Relaxed structures: R-3m TlSbTe2(10-14) on Pmc21 AlInN2(100) [wurtzite (11-20)]

3 cells of TlSbTe2(10-14) on 4 of AlInN2(100), with [12-3-1] along [001]; the film is strained by +4.9% and −5.0% in the plane and +0.1% along its normal. The learned potential PET-MAD placed the film on the substrate, for up to three pairs of terminations. DFT then relaxed up to 6 Å on each side of the interface, with the rest of the substrate held and the rest of the film rigid, and the same atoms of each slab alone.

The interface (48 Al, 48 In, 96 N, 21 Sb, 42 Te and 21 Tl atoms), relaxed in r2SCAN+rVV10:
276
Lattice="-10.7364 0 0 -5.3682 -11.5243 0 0 0 53.76" pbc="T T F"
N -14.281 -9.428 6.806
N -8.913 -9.428 6.806
N -11.597 -7.856 6.805
N -6.229 -7.856 6.805
N -8.913 -3.666 6.806
N -3.545 -3.666 6.806
N -11.597 -2.094 6.805
N -6.229 -2.094 6.805
Al -10.662 -9.348 7.12
Al -5.294 -9.348 7.12
Al -13.345 -7.936 7.12
Al -7.977 -7.936 7.12
Al -10.662 -3.586 7.12
Al -5.294 -3.586 7.12
Al -7.977 -2.174 7.12
Al -2.609 -2.174 7.12
In -13.446 -10.549 8.39
In -8.078 -10.549 8.39
In -10.763 -6.735 8.391
In -5.394 -6.735 8.391
In -8.078 -4.787 8.39
In -2.71 -4.787 8.39
In -10.763 -0.973 8.391
In -5.394 -0.973 8.391
N -11.272 -10.431 8.513
N -5.904 -10.431 8.513
N -8.587 -6.853 8.513
N -3.219 -6.853 8.513
N -11.272 -4.669 8.513
N -5.904 -4.669 8.513
N -8.587 -1.091 8.513
N -3.219 -1.091 8.513
Al -10.721 -9.555 10.149
Al -5.353 -9.555 10.149
N -14.203 -9.44 10.101
N -8.835 -9.44 10.101
N -11.517 -7.845 10.1
N -6.149 -7.845 10.1
Al -13.404 -7.731 10.149
Al -8.036 -7.731 10.149
Al -10.721 -3.793 10.149
Al -5.353 -3.793 10.149
N -8.835 -3.678 10.101
N -3.467 -3.678 10.101
N -11.517 -2.083 10.1
N -6.149 -2.083 10.1
Al -8.036 -1.968 10.149
Al -2.668 -1.968 10.149
In -13.416 -10.511 11.762
In -8.048 -10.511 11.762
N -11.235 -10.431 11.762
N -5.867 -10.431 11.762
N -13.919 -6.855 11.762
N -8.551 -6.855 11.762
In -10.732 -6.776 11.762
In -5.364 -6.776 11.762
N -11.235 -4.669 11.762
In -8.048 -4.748 11.762
N -5.867 -4.669 11.762
In -2.68 -4.748 11.762
N -8.551 -1.093 11.762
N -3.183 -1.093 11.762
In -10.732 -1.014 11.762
In -5.364 -1.014 11.762
Al -10.725 -9.568 13.406
Al -5.357 -9.568 13.406
N -14.217 -9.415 13.406
N -8.849 -9.415 13.406
N -11.533 -7.871 13.406
N -6.165 -7.871 13.406
Al -13.409 -7.719 13.406
Al -8.041 -7.719 13.406
Al -10.725 -3.805 13.406
Al -5.357 -3.805 13.406
N -8.849 -3.653 13.406
N -3.48 -3.653 13.406
N -11.533 -2.109 13.406
N -6.165 -2.109 13.406
Al -8.041 -1.957 13.406
Al -2.673 -1.957 13.406
In -13.416 -10.511 15.05
In -8.048 -10.511 15.05
N -11.235 -10.431 15.05
N -5.867 -10.431 15.05
N -13.919 -6.855 15.05
N -8.551 -6.855 15.05
In -10.732 -6.776 15.05
In -5.364 -6.776 15.05
N -11.235 -4.669 15.05
In -8.048 -4.748 15.05
N -5.867 -4.669 15.05
In -2.68 -4.748 15.05
N -8.551 -1.093 15.05
N -3.183 -1.093 15.05
In -10.732 -1.014 15.05
In -5.364 -1.014 15.05
Al -10.725 -9.568 16.694
Al -5.357 -9.568 16.694
N -14.217 -9.415 16.694
N -8.849 -9.415 16.694
N -11.533 -7.871 16.694
N -6.165 -7.871 16.694
Al -13.409 -7.719 16.694
Al -8.041 -7.719 16.694
Al -10.725 -3.805 16.694
Al -5.357 -3.805 16.694
N -8.849 -3.653 16.694
N -3.48 -3.653 16.694
N -11.533 -2.109 16.694
N -6.165 -2.109 16.694
Al -8.041 -1.957 16.694
Al -2.673 -1.957 16.694
In -13.416 -10.511 18.338
In -8.048 -10.511 18.338
N -11.235 -10.431 18.338
N -5.867 -10.431 18.338
N -13.919 -6.855 18.338
N -8.551 -6.855 18.338
In -10.732 -6.776 18.338
In -5.364 -6.776 18.338
N -11.235 -4.669 18.338
In -8.048 -4.748 18.338
N -5.867 -4.669 18.338
In -2.68 -4.748 18.338
N -8.551 -1.093 18.338
N -3.183 -1.093 18.338
In -10.732 -1.014 18.338
In -5.364 -1.014 18.338
Al -10.725 -9.568 19.982
Al -5.357 -9.568 19.982
N -14.217 -9.415 19.982
N -8.849 -9.415 19.982
N -11.533 -7.871 19.982
N -6.165 -7.871 19.982
Al -13.409 -7.719 19.982
Al -8.041 -7.719 19.982
Al -10.725 -3.805 19.982
Al -5.357 -3.805 19.982
N -8.849 -3.653 19.982
N -3.48 -3.653 19.982
N -11.533 -2.109 19.982
N -6.165 -2.109 19.982
Al -8.041 -1.957 19.982
Al -2.673 -1.957 19.982
In -13.417 -10.549 21.601
In -8.052 -10.517 21.638
N -5.877 -10.485 21.569
N -11.236 -10.442 21.618
N -8.573 -6.835 21.551
N -3.205 -6.817 21.595
In -10.741 -6.748 21.623
In -5.387 -6.746 21.626
In -2.678 -4.72 21.64
N -5.906 -4.648 21.578
N -8.575 -1.11 21.601
In -5.359 -1.022 21.641
In -8.094 -4.729 21.672
N -11.242 -4.643 21.663
In -10.766 -1.064 21.677
N -3.179 -1.106 21.669
Al -5.345 -9.626 23.194
Al -10.747 -9.524 23.227
N -14.211 -9.413 23.205
N -6.194 -7.961 23.198
Al -13.421 -7.731 23.175
Al -8.062 -7.71 23.168
Al -5.397 -3.811 23.227
N -8.866 -9.421 23.308
N -11.551 -7.83 23.261
N -8.912 -3.61 23.344
N -3.511 -3.631 23.291
N -6.176 -2.081 23.335
Al -8.071 -1.92 23.258
Al -10.783 -3.84 23.366
N -11.581 -2.139 23.396
Al -2.713 -1.944 23.356
N -8.505 -6.731 24.646
N -5.877 -4.798 24.681
N -5.815 -10.511 24.762
N -3.407 -6.916 24.759
N -8.538 -0.976 24.805
In -13.539 -10.442 24.928
N -11.326 -10.329 24.85
In -5.646 -6.846 24.891
In -7.965 -4.752 24.915
In -10.663 -1.012 24.95
In -7.912 -10.404 24.952
In -10.57 -6.907 24.976
N -11.439 -4.819 24.975
In -3.008 -4.807 24.953
N -3.306 -1.012 24.984
In -5.526 -0.911 24.987
Te -13.654 -7.957 26.526
Sb -10.991 -9.163 26.638
Tl -7.986 -2.636 26.733
Sb -11.483 -4.715 27.124
Sb -3.188 -1.379 27.133
Te -3.921 -4.157 27.495
Tl -5.035 -10.267 27.636
Te -8.108 -9.718 27.684
Te -10.895 -1.935 27.672
Tl -6.221 -6.973 27.801
Te -6.07 -0.792 27.836
Te -9.007 -5.89 27.967
Te -12.097 -4.894 30.701
Te -10.418 -8.764 30.813
Tl -13.716 -7.825 30.764
Te -6.207 -6.949 30.841
Tl -4.92 -3.972 30.835
Te -3.165 -1.112 30.765
Sb -9.341 -5.899 30.873
Te -15.266 -10.764 31.024
Sb -7.683 -9.847 31.011
Te -8.106 -3.097 31.014
Tl -6.667 -0.107 30.971
Sb -11.054 -2.073 31.057
Te -7.429 -9.767 33.946
Te -9.219 -5.926 33.946
Te -11.008 -2.085 33.946
Sb -15.237 -10.772 34.067
Tl -10.761 -8.85 34.066
Sb -6.29 -6.93 34.067
Tl -12.55 -5.009 34.066
Sb -8.079 -3.089 34.067
Tl -3.603 -1.168 34.066
Te -14.1 -7.94 34.189
Te -5.153 -4.098 34.189
Te -6.942 -0.257 34.189
Te -15.225 -10.81 37.16
Te -6.278 -6.968 37.16
Te -8.067 -3.127 37.16
Tl -7.82 -9.893 37.28
Sb -14.085 -7.972 37.281
Tl -9.609 -6.051 37.28
Sb -5.138 -4.131 37.281
Tl -11.399 -2.21 37.28
Sb -6.928 -0.289 37.281
Te -11.159 -8.982 37.403
Te -12.948 -5.14 37.403
Te -4.001 -1.299 37.403
Te -14.073 -8.01 40.374
Te -5.126 -4.169 40.374
Te -6.916 -0.328 40.374
Tl -15.615 -10.935 40.494
Sb -11.145 -9.014 40.495
Tl -6.668 -7.093 40.494
Sb -12.934 -5.173 40.495
Tl -8.457 -3.252 40.494
Sb -3.987 -1.332 40.495
Te -8.218 -10.024 40.617
Te -10.007 -6.183 40.617
Te -11.797 -2.341 40.617
Te -11.319 -9.087 43.637
Te -13.109 -5.245 43.637
Te -4.162 -1.404 43.637
Tl -3.897 -8.168 43.713
Tl -5.686 -4.327 43.713
Tl -7.476 -0.485 43.713
Sb -8.464 -10.113 43.837
Sb -10.253 -6.272 43.837
Sb -1.306 -2.43 43.837
Te -5.464 -11.1 43.871
Te -7.254 -7.259 43.871
Te -9.043 -3.417 43.871
Sb -5.327 -11.042 46.72
Sb -7.116 -7.201 46.72
Sb -8.906 -3.359 46.72
Te -8.433 -10.102 46.757
Te -10.222 -6.261 46.757
Te -1.275 -2.42 46.757
Tl -11.615 -9.181 46.96
Te -4.361 -8.262 46.996
Tl -2.668 -5.339 46.96
Te -6.15 -4.421 46.996
Tl -4.458 -1.498 46.96
Te -7.94 -0.58 46.996

The strained slab of R-3m TlSbTe2(10-14) alone (21 Sb, 42 Te and 21 Tl atoms), relaxed in r2SCAN+rVV10:
84
Lattice="-10.7364 0 0 -5.3682 -11.5243 0 0 0 33.6" pbc="T T F"
Tl -14.82 -10.639 7.149
Te -13.163 -7.71 7.075
Tl -5.873 -6.798 7.149
Te -4.216 -3.868 7.075
Tl -7.662 -2.957 7.149
Te -6.005 -0.027 7.075
Te -7.324 -9.729 7.305
Te -9.113 -5.887 7.306
Te -10.903 -2.046 7.305
Sb -10.395 -8.749 7.365
Sb -12.184 -4.908 7.364
Sb -3.237 -1.067 7.365
Sb -7.26 -9.701 10.242
Te -10.241 -8.714 10.23
Sb -9.049 -5.859 10.242
Te -12.03 -4.872 10.23
Sb -10.838 -2.018 10.242
Te -3.083 -1.031 10.23
Tl -13.59 -7.808 10.317
Tl -4.643 -3.967 10.317
Tl -6.432 -0.126 10.317
Te -15.144 -10.732 10.463
Te -6.197 -6.891 10.463
Te -7.986 -3.049 10.464
Te -7.491 -9.782 13.466
Te -9.28 -5.94 13.466
Te -11.07 -2.099 13.466
Sb -15.299 -10.786 13.587
Tl -10.822 -8.865 13.586
Sb -6.352 -6.945 13.587
Tl -12.612 -5.023 13.586
Sb -8.141 -3.103 13.587
Tl -3.665 -1.182 13.586
Te -14.162 -7.954 13.709
Te -5.215 -4.113 13.709
Te -7.004 -0.271 13.709
Te -15.286 -10.824 16.68
Te -6.339 -6.982 16.68
Te -8.129 -3.141 16.68
Tl -7.881 -9.907 16.8
Sb -14.147 -7.987 16.801
Tl -9.671 -6.065 16.8
Sb -5.2 -4.145 16.801
Tl -11.46 -2.224 16.8
Sb -6.99 -0.304 16.801
Te -11.221 -8.996 16.923
Te -13.01 -5.155 16.923
Te -4.063 -1.313 16.923
Te -14.135 -8.025 19.894
Te -5.188 -4.183 19.894
Te -6.977 -0.342 19.894
Tl -15.677 -10.949 20.014
Sb -11.206 -9.029 20.015
Tl -6.73 -7.108 20.014
Sb -12.996 -5.187 20.015
Tl -8.519 -3.266 20.014
Sb -4.049 -1.346 20.015
Te -8.28 -10.038 20.137
Te -10.069 -6.197 20.137
Te -1.122 -2.355 20.137
Te -11.381 -9.101 23.157
Tl -3.959 -8.182 23.233
Te -13.17 -5.26 23.157
Tl -5.748 -4.341 23.233
Te -4.223 -1.418 23.157
Tl -7.538 -0.5 23.233
Te -5.526 -11.114 23.391
Sb -8.525 -10.127 23.357
Te -7.316 -7.273 23.391
Sb -10.315 -6.286 23.357
Te -9.105 -3.432 23.391
Sb -1.368 -2.445 23.357
Sb -5.389 -11.056 26.24
Sb -7.178 -7.215 26.24
Sb -8.967 -3.374 26.24
Te -8.495 -10.117 26.277
Te -10.284 -6.275 26.277
Te -1.337 -2.434 26.277
Tl -11.677 -9.195 26.48
Te -4.423 -8.277 26.516
Tl -2.73 -5.354 26.48
Te -6.212 -4.435 26.516
Tl -4.519 -1.512 26.48
Te -8.002 -0.594 26.516

The interface (48 Al, 48 In, 96 N, 21 Sb, 42 Te and 21 Tl atoms), relaxed in r2SCAN+rVV10:
276
Lattice="-10.7364 0 0 -5.3682 -11.5243 0 0 0 53.76" pbc="T T F"
In -13.349 -10.61 7.044
In -7.981 -10.61 7.044
N -11.294 -10.453 7.002
N -5.925 -10.453 7.002
N -8.611 -6.83 7.004
N -3.243 -6.83 7.004
In -10.666 -6.673 7.041
In -5.298 -6.673 7.041
In -7.981 -4.848 7.044
In -2.613 -4.848 7.044
N -11.294 -4.691 7.002
N -5.925 -4.691 7.002
N -8.611 -1.067 7.004
N -3.243 -1.067 7.004
In -10.666 -0.911 7.041
In -5.298 -0.911 7.041
N -14.235 -9.411 8.547
N -8.867 -9.411 8.547
N -11.55 -7.871 8.547
N -6.182 -7.871 8.547
N -8.867 -3.649 8.547
N -3.499 -3.649 8.547
N -11.55 -2.109 8.547
N -6.182 -2.109 8.547
Al -10.748 -9.573 8.563
Al -5.379 -9.573 8.563
Al -13.431 -7.711 8.563
Al -8.063 -7.711 8.563
Al -10.748 -3.811 8.563
Al -5.379 -3.811 8.563
Al -8.063 -1.949 8.563
Al -2.695 -1.949 8.563
In -13.43 -10.514 10.226
In -8.062 -10.514 10.226
N -11.246 -10.429 10.23
N -5.878 -10.429 10.23
N -8.561 -6.855 10.231
N -3.193 -6.855 10.231
In -10.745 -6.771 10.227
In -5.377 -6.771 10.227
In -8.062 -4.752 10.226
In -2.693 -4.752 10.226
N -11.246 -4.667 10.23
N -5.878 -4.667 10.23
N -8.561 -1.093 10.231
N -3.193 -1.093 10.231
In -10.745 -1.009 10.227
In -5.377 -1.009 10.227
Al -10.725 -9.568 11.863
Al -5.357 -9.568 11.863
N -14.217 -9.415 11.863
N -8.849 -9.415 11.863
N -11.533 -7.871 11.863
N -6.165 -7.871 11.863
Al -13.409 -7.719 11.863
Al -8.041 -7.719 11.863
Al -10.725 -3.805 11.863
Al -5.357 -3.805 11.863
N -8.849 -3.653 11.863
N -3.48 -3.653 11.863
N -11.533 -2.109 11.863
N -6.165 -2.109 11.863
Al -8.041 -1.957 11.863
Al -2.673 -1.957 11.863
In -13.416 -10.511 13.507
In -8.048 -10.511 13.507
N -11.235 -10.431 13.507
N -5.867 -10.431 13.507
N -13.919 -6.855 13.507
N -8.551 -6.855 13.507
In -10.732 -6.776 13.507
In -5.364 -6.776 13.507
N -11.235 -4.669 13.507
In -8.048 -4.748 13.507
N -5.867 -4.669 13.507
In -2.68 -4.748 13.507
N -8.551 -1.093 13.507
N -3.183 -1.093 13.507
In -10.732 -1.014 13.507
In -5.364 -1.014 13.507
Al -10.725 -9.568 15.15
Al -5.357 -9.568 15.15
N -14.217 -9.415 15.15
N -8.849 -9.415 15.15
N -11.533 -7.871 15.15
N -6.165 -7.871 15.15
Al -13.409 -7.719 15.15
Al -8.041 -7.719 15.15
Al -10.725 -3.805 15.15
Al -5.357 -3.805 15.15
N -8.849 -3.653 15.15
N -3.48 -3.653 15.15
N -11.533 -2.109 15.15
N -6.165 -2.109 15.15
Al -8.041 -1.957 15.15
Al -2.673 -1.957 15.15
In -13.416 -10.511 16.794
In -8.048 -10.511 16.794
N -11.235 -10.431 16.794
N -5.867 -10.431 16.794
N -13.919 -6.855 16.794
N -8.551 -6.855 16.794
In -10.732 -6.776 16.794
In -5.364 -6.776 16.794
N -11.235 -4.669 16.794
In -8.048 -4.748 16.794
N -5.867 -4.669 16.794
In -2.68 -4.748 16.794
N -8.551 -1.093 16.794
N -3.183 -1.093 16.794
In -10.732 -1.014 16.794
In -5.364 -1.014 16.794
Al -10.725 -9.568 18.439
Al -5.357 -9.568 18.439
N -14.217 -9.415 18.439
N -8.849 -9.415 18.439
N -11.533 -7.871 18.439
N -6.165 -7.871 18.439
Al -13.409 -7.719 18.439
Al -8.041 -7.719 18.439
Al -10.725 -3.805 18.439
Al -5.357 -3.805 18.439
N -8.849 -3.653 18.439
N -3.48 -3.653 18.439
N -11.533 -2.109 18.439
N -6.165 -2.109 18.439
Al -8.041 -1.957 18.439
Al -2.673 -1.957 18.439
In -13.416 -10.511 20.083
In -8.048 -10.511 20.083
N -11.235 -10.431 20.083
N -5.867 -10.431 20.083
N -13.919 -6.855 20.083
N -8.551 -6.855 20.083
In -10.732 -6.776 20.083
In -5.364 -6.776 20.083
N -11.235 -4.669 20.083
In -8.048 -4.748 20.083
N -5.867 -4.669 20.083
In -2.68 -4.748 20.083
N -8.551 -1.093 20.083
N -3.183 -1.093 20.083
In -10.732 -1.014 20.083
In -5.364 -1.014 20.083
Al -10.729 -9.556 21.709
Al -5.356 -9.555 21.715
N -8.847 -9.435 21.716
N -11.535 -7.856 21.732
Al -13.414 -7.731 21.713
Al -8.048 -7.737 21.69
Al -10.728 -3.797 21.692
Al -5.349 -3.797 21.723
N -8.846 -3.657 21.71
Al -8.043 -1.96 21.698
Al -2.667 -1.967 21.687
N -14.211 -9.435 21.762
N -6.155 -7.849 21.77
N -3.467 -3.675 21.752
N -11.519 -2.081 21.755
N -6.152 -2.093 21.775
N -11.263 -10.447 23.34
N -5.904 -10.406 23.345
N -3.274 -6.893 23.349
N -8.58 -6.85 23.266
N -11.302 -4.708 23.297
N -3.221 -1.063 23.296
N -8.57 -1.041 23.295
In -13.418 -10.504 23.447
In -8.088 -10.496 23.433
In -8.066 -4.789 23.386
In -2.73 -4.811 23.444
N -5.884 -4.648 23.373
In -10.763 -6.785 23.457
In -5.428 -6.743 23.467
In -10.746 -0.968 23.459
In -5.382 -0.983 23.451
Al -10.662 -3.65 24.683
Al -2.604 -2.119 24.673
Al -8.094 -2.049 24.788
Al -5.456 -9.523 24.921
Al -10.689 -9.447 24.852
Al -13.425 -7.823 24.881
Al -8.177 -7.764 24.852
Al -5.348 -3.742 24.94
N -8.904 -3.626 24.863
N -8.899 -9.397 24.982
N -11.644 -7.922 24.975
N -3.528 -3.616 25.03
N -11.596 -2.146 25.022
N -14.323 -9.494 25.146
N -6.294 -7.835 25.142
N -6.242 -2.072 25.13
Te -9.045 -6.065 26.8
Te -9.064 -1.375 27.213
Te -6.258 -10.447 27.32
Sb -14.013 -10.015 27.28
Sb -6.291 -7.416 27.253
Te -3.404 -6.927 27.265
Sb -6.274 -1.752 27.283
Te -11.024 -10.33 27.424
Tl -2.507 -3.987 27.402
Te -5.837 -4.512 27.483
Tl -3.171 -0.855 27.594
Tl -11.187 -7.388 28.214
Tl -8.471 -5.432 30.28
Tl -10.358 -1.611 30.637
Te -14.061 -10.215 30.672
Tl -6.762 -9.383 30.688
Te -6.909 -2.486 30.718
Te -5.125 -6.467 30.79
Te -2.909 -0.773 30.752
Sb -11.26 -11.191 30.899
Sb -12.963 -7.375 30.882
Te -11.803 -4.574 30.906
Sb -4.16 -3.643 30.889
Te -9.95 -8.394 31.034
Te -11.141 -11.246 33.828
Te -12.93 -7.404 33.828
Te -3.983 -3.563 33.828
Tl -14.472 -10.329 33.948
Sb -10.001 -8.408 33.948
Tl -5.525 -6.487 33.948
Sb -11.791 -4.567 33.948
Tl -7.314 -2.646 33.948
Sb -2.844 -0.726 33.948
Te -7.075 -9.418 34.071
Te -8.864 -5.577 34.071
Te -10.654 -1.735 34.071
Te -9.989 -8.446 37.041
Te -11.778 -4.605 37.041
Te -2.831 -0.764 37.041
Tl -11.531 -11.371 37.162
Sb -7.06 -9.451 37.162
Tl -13.32 -7.529 37.162
Sb -8.85 -5.609 37.162
Tl -4.373 -3.688 37.162
Sb -10.639 -1.768 37.162
Te -14.87 -10.46 37.285
Te -5.923 -6.619 37.285
Te -7.713 -2.777 37.285
Te -7.048 -9.489 40.255
Te -8.837 -5.647 40.255
Te -10.627 -1.806 40.255
Sb -14.856 -10.493 40.376
Tl -10.379 -8.572 40.376
Sb -5.909 -6.651 40.376
Tl -12.169 -4.73 40.376
Sb -7.698 -2.81 40.376
Tl -3.222 -0.889 40.376
Te -11.929 -11.502 40.499
Te -13.719 -7.661 40.499
Te -4.772 -3.819 40.499
Te -15.031 -10.565 43.518
Te -6.084 -6.723 43.518
Te -7.873 -2.882 43.518
Tl -7.608 -9.646 43.594
Tl -9.398 -5.805 43.594
Tl -11.187 -1.964 43.594
Sb -13.964 -7.75 43.719
Sb -5.017 -3.908 43.719
Sb -6.807 -0.067 43.719
Te -10.965 -8.737 43.753
Te -12.754 -4.895 43.753
Te -3.808 -1.054 43.753
Sb -10.828 -8.679 46.602
Te -13.934 -7.739 46.639
Sb -12.617 -4.838 46.602
Te -4.987 -3.898 46.639
Sb -3.67 -0.996 46.602
Te -6.776 -0.057 46.639
Tl -15.326 -10.659 46.842
Tl -6.38 -6.817 46.842
Tl -8.169 -2.976 46.842
Te -8.072 -9.741 46.878
Te -9.862 -5.899 46.878
Te -11.651 -2.058 46.878
